Relaxed surfaces of SmDyAl2O6 (Pmn21)

Miller indices refer to the conventional cell with roughly a = 7.4 Å, b = 5.3 Å, c = 5.2 Å. A slab's termination, or an adsorbate's site, needn't be the most stable one. Unless it was free, the lattice is the bulk crystal's, which may come from another functional.

A (010) slab (8 Al, 4 Dy, 24 O and 4 Sm atoms), relaxed in r2SCAN:
40
Lattice="5.2276 0 0 0 7.4253 0 0 0 25.6515" pbc="T T F"
O 4.245 2.021 7.904
O 4.245 5.405 7.904
Sm 5.098 0 8.516
O 2.165 3.713 8.662
O 2.797 0 8.8
Al 2.741 1.964 8.913
Al 2.741 5.461 8.913
Dy 5.191 3.713 8.99
O 1.119 1.582 9.871
O 1.119 5.843 9.871
O 3.687 2.122 10.451
O 3.687 5.303 10.451
Dy 2.492 0 11.148
O 0.36 3.713 11.357
O 4.8 0 11.503
Al 0.002 1.877 11.466
Al 0.002 5.549 11.466
Sm 2.642 3.713 11.803
O 1.529 1.541 12.557
O 1.529 5.885 12.557
O 4.143 2.172 13.094
O 4.143 5.253 13.094
Sm 0.029 0 13.849
O 2.186 3.713 14.148
Al 2.616 1.836 14.185
Al 2.616 5.589 14.185
O 2.973 0 14.295
Dy 5.105 3.713 14.504
O 1.073 1.591 15.201
O 1.073 5.834 15.201
O 3.733 2.13 15.78
O 3.733 5.295 15.78
Dy 2.578 0 16.661
Al 0.127 1.748 16.738
Al 0.127 5.677 16.738
O 0.183 3.713 16.851
O 4.779 0 16.99
Sm 2.484 3.713 17.136
O 1.632 1.692 17.748
O 1.632 5.733 17.748

A (010) slab (8 Al, 4 Dy, 24 O and 4 Sm atoms), relaxed in r2SCAN:
40
Lattice="5.2276 0 0 0 7.4253 0 0 0 25.7307" pbc="T T F"
O 3.607 1.918 7.933
O 3.607 5.507 7.933
Dy 2.794 0 8.659
O 0.378 3.713 8.666
O 4.993 0 8.952
Al 5.099 1.95 8.974
Sm 2.659 3.713 8.955
Al 5.099 5.475 8.974
O 1.506 1.588 9.891
O 1.506 5.837 9.891
O 4.159 2.196 10.515
O 4.159 5.23 10.515
Sm 0.095 0 11.287
O 2.175 3.713 11.449
O 2.957 0 11.526
Al 2.599 1.898 11.494
Al 2.599 5.527 11.494
Dy 5.188 3.713 11.887
O 1.121 1.59 12.646
O 1.121 5.835 12.646
O 3.735 2.123 13.084
O 3.735 5.303 13.084
Dy 2.574 0 13.844
Al 5.213 1.815 14.237
O 0.344 3.713 14.205
Al 5.213 5.611 14.237
O 4.789 0 14.282
Sm 2.708 3.713 14.444
O 1.545 1.517 15.216
O 1.545 5.908 15.216
O 4.12 2.125 15.839
O 4.12 5.301 15.839
Sm 0.045 0 16.776
Al 2.486 1.762 16.757
O 2.379 3.713 16.779
Al 2.486 5.663 16.757
O 2.992 0 17.065
Dy 0.181 3.713 17.072
O 0.993 1.795 17.797
O 0.993 5.63 17.797

A (211) slab (16 Al, 8 Dy, 48 O and 8 Sm atoms), relaxed in r2SCAN with the first 32 atoms held:
80
Lattice="7.4504 0 0 -0.1144 10.5181 0 0 0 25.6639" pbc="T T F"
O 0.857 4.579 11.167
Dy 0.753 2.138 11.383
Sm 4.443 2.058 11.463
Al 2.73 4.606 11.542
Al 6.446 4.614 11.538
O 0.811 9.433 11.525
Al 2.663 9.871 11.536
Al 6.398 9.867 11.544
Dy 1.059 7.144 11.635
O 4.525 10.242 11.573
Sm 4.671 7.118 11.661
O 4.593 4.624 11.976
O 2.456 3.067 12.629
O 6.7 6.177 12.6
O 6.865 0.842 12.675
O 2.937 8.346 12.654
O 2.397 5.786 12.989
O 2.597 0.427 13.089
O 6.72 3.492 13.059
O 6.124 8.775 13.08
O 4.639 1.94 13.797
Dy 4.421 10.018 14.012
Sm 0.66 9.938 14.092
Al 2.778 1.976 14.167
Al 6.512 1.968 14.172
O 4.593 6.795 14.154
Al 2.73 7.229 14.174
Al 6.446 7.233 14.165
O 0.857 7.604 14.202
Sm 1.003 4.48 14.291
Dy 4.841 4.506 14.265
O 0.925 1.986 14.605
O 6.277 3.686 7.924
O 2.591 5.567 7.924
O 2.72 0.241 7.971
O 6.415 8.951 7.963
O 4.553 7.14 8.592
Dy 4.526 4.764 8.734
Sm 0.76 4.647 8.822
O 4.646 1.667 8.897
O 0.909 2.265 8.9
Dy 4.612 9.871 8.905
Al 2.746 1.739 8.958
Al 6.411 2.197 8.959
Al 2.749 7.051 8.981
Al 6.33 7.457 9.001
Sm 0.856 9.764 8.957
O 0.809 7.259 9.116
O 3.059 3.457 9.935
O 6.211 5.749 9.929
O 2.879 8.724 9.903
O 6.713 0.527 9.951
O 2.489 0.89 10.543
O 6.279 3.096 10.523
O 2.895 6.118 10.519
O 6.085 8.425 10.477
O 6.272 0.436 15.154
O 3.02 3.513 15.161
O 6.672 5.7 15.17
O 3.067 8.715 15.197
O 6.188 3.158 15.695
O 2.992 0.823 15.783
O 2.49 6.073 15.811
O 6.3 8.373 15.813
O 0.857 9.845 16.591
Al 2.797 4.385 16.744
Al 6.521 4.834 16.748
Dy 0.808 7.38 16.72
Al 2.789 9.656 16.702
Al 6.378 10.063 16.711
O 0.861 4.246 16.771
Dy 1.049 1.931 16.868
O 4.606 4.839 16.869
Sm 4.528 7.235 16.853
Sm 4.705 1.886 16.972
O 4.58 9.928 17.15
O 6.713 1.047 17.734
O 6.634 6.327 17.731
O 2.614 8.172 17.725
O 2.851 2.896 17.788

A (210) slab (16 Al, 8 Dy, 48 O and 8 Sm atoms), relaxed in r2SCAN:
80
Lattice="5.2276 0 0 0 12.9559 0 0 0 27.3589" pbc="T T F"
O 0.436 11.745 7.487
O 4.377 5.348 7.781
Sm 5.194 9.774 8.244
O 2.15 3.437 8.479
Dy 0.008 3.482 8.535
O 2.973 9.932 8.496
Al 0.051 0.062 8.554
O 1.368 7.649 8.562
Al 0.023 6.554 8.65
O 4.199 1.441 8.798
O 1.527 0.702 9.288
O 4.042 7.554 9.461
Al 2.634 2.157 9.708
Sm 2.755 5.436 9.775
Al 2.535 8.631 9.77
Dy 2.53 11.651 9.819
O 0.486 5.368 9.914
O 4.731 11.98 9.965
O 1.054 9.786 10.265
O 3.859 3.523 10.471
O 1.186 2.935 10.827
O 3.707 9.706 11.013
O 2.124 7.499 11.282
Sm 0.055 1 11.371
O 3.008 1.155 11.408
Al 0.048 4.338 11.431
Al 5.186 10.819 11.45
Dy 5.124 7.805 11.573
O 1.489 11.899 11.803
O 4.113 5.763 11.978
O 1.509 5.049 12.348
O 4.121 11.877 12.567
Dy 2.57 3.061 12.731
Al 2.587 6.49 12.848
Al 2.637 0.011 12.903
O 0.36 9.651 12.871
O 4.804 3.303 12.953
Sm 2.64 9.887 13.055
O 1.199 1.145 13.375
O 3.734 7.877 13.547
O 1.12 7.301 13.812
O 3.813 1.077 13.984
Sm 0.027 5.292 14.304
O 2.19 11.875 14.406
Al 0.023 2.211 14.456
O 2.974 5.527 14.488
Al 5.201 8.689 14.511
Dy 5.184 12.117 14.628
O 1.507 3.301 14.791
O 4.123 10.129 15.011
O 1.499 9.415 15.381
O 4.103 3.279 15.556
Dy 2.511 7.374 15.786
Al 2.572 4.36 15.909
Al 2.662 10.84 15.928
O 0.394 1.067 15.951
Sm 2.669 1.223 15.988
O 4.738 7.68 16.077
O 1.093 5.472 16.346
O 3.8 12.243 16.532
O 1.245 11.655 16.888
O 3.668 5.392 17.094
O 2.117 3.199 17.394
O 3.099 9.81 17.445
Dy 5.143 3.528 17.539
Al 5.149 6.547 17.589
Sm 0.141 9.742 17.584
Al 0.02 0.065 17.651
O 1.428 7.624 17.898
O 4.141 1.521 18.07
O 1.585 0.781 18.561
Al 2.636 8.624 18.709
Al 2.665 2.16 18.805
O 3.982 7.529 18.797
Dy 2.622 11.696 18.824
O 0.36 5.247 18.863
O 4.764 11.742 18.88
Sm 2.58 5.404 19.115
O 1.763 9.83 19.578
O 3.05 3.433 19.872

A (001) slab (8 Al, 4 Dy, 24 O and 4 Sm atoms), relaxed in r2SCAN with the first 16 atoms held:
40
Lattice="5.3085 0 0 0 7.4253 0 0 0 25.5392" pbc="T T F"
O 4.057 0 11.01
Al 3.988 1.855 11.442
Dy 1.582 3.713 11.38
Al 3.988 5.57 11.442
Sm 1.126 0 11.486
O 3.881 3.713 11.808
O 2.481 1.57 12.582
O 2.481 5.855 12.582
O 5.096 1.538 12.958
O 5.096 5.887 12.958
O 1.251 3.713 13.623
Dy 3.727 0 13.994
Al 1.321 1.858 14.056
Sm 4.182 3.713 14.1
Al 1.321 5.568 14.056
O 1.428 0 14.422
O 4.904 1.712 7.939
O 4.904 5.713 7.939
O 1.416 3.713 8.424
Sm 4.057 3.713 8.674
Dy 3.848 0 8.792
O 1.528 0 8.927
Al 1.141 1.909 8.897
Al 1.141 5.517 8.897
O 2.788 2.091 9.923
O 2.788 5.335 9.923
O 0.222 2.148 10.439
O 0.222 5.278 10.439
O 2.855 2.086 15.084
O 2.855 5.34 15.084
O 0.187 2.127 15.616
O 0.187 5.299 15.616
O 4.138 0 16.498
Al 3.837 1.91 16.594
Al 3.837 5.516 16.594
Sm 1.288 0 16.733
Dy 1.561 3.713 16.766
O 3.984 3.713 16.973
O 2.31 1.783 17.613
O 2.31 5.642 17.613
